Trigonal Li2BaO2 from first principles

This crystal was derived from Na2BaO2 (P-3m1; itself a constructed crystal) by replacing Na by Li.

The geometry is from HSE06 (VASP, 520 eV cutoff) under symmetry constraints. Single-point runs followed with RPA@r2SCAN (VASP). Values from r2SCAN (VASP) follow a separate relaxation.

Computing times, on virtual CPUs of a shared AMD EPYC server
Method | k-points | One run
HSE06 (VASP) | 6×6×4 | not given
r2SCAN (VASP) | 7×7×4 | not given
rSCAN (Quantum ESPRESSO) | 7×7×4 | 6.2 min on 1 CPU
B3PW91 (VASP) | 4×4×2 | not given
RPA@r2SCAN (VASP) | n/a | not given
One run is the wall time to compute the 5-atom cell from scratch, at fixed geometry with those k-points, plus any analysis of its bands, orbitals and charges, which differs between methods. Semilocal runs correct the energies, forces and stresses of HSE06 (VASP) for a coarse k-mesh, and a single run's time leaves them out. The RPA's time for a cell covers about twenty starts of its program, on the primitive cell and several k-meshes, which count as one run.

A machine-learned potential finds that this structure, once disturbed, distorts and gains at least 64 meV per atom. The RPA's numerical error is about 5 meV per atom in a crystal with a clear gap and 15 in one without, or at times three times that, so it doesn't resolve smaller differences.

Band gap (eV): HSE06 gives 4.61, r2SCAN gives 3.60
Formation energy (eV/atom): HSE06 gives −2.069, r2SCAN gives −2.219, RPA@r2SCAN gives −2.214
Volume per atom (Å³): HSE06 gives 13.72, r2SCAN gives 13.72
Harmonic-mean electron mass (m_e): r2SCAN gives 0.751

In HSE06 the gap is indirect; the valence edge is mainly O p; the conduction edge is mainly Ba d and O p.

At 0 K, PBEsol in the program Quantum ESPRESSO finds no imaginary vibration at the zone centre, though BEEF-vdW in the program VASP finds almost no stiffness against one strain.

The crystal is trigonal (P-3m1). Its primitive cell in extended XYZ format, in Å:
5
Lattice="3.6691 0 0 -1.8346 3.1776 0 0 0 5.8853" pbc="T T T"
O 0 2.118 4.244
O 1.835 1.059 1.642
Li 0 2.118 2.372
Li 1.835 1.059 3.513
Ba 0 0 0

Ba has 6 O at 2.68 Å.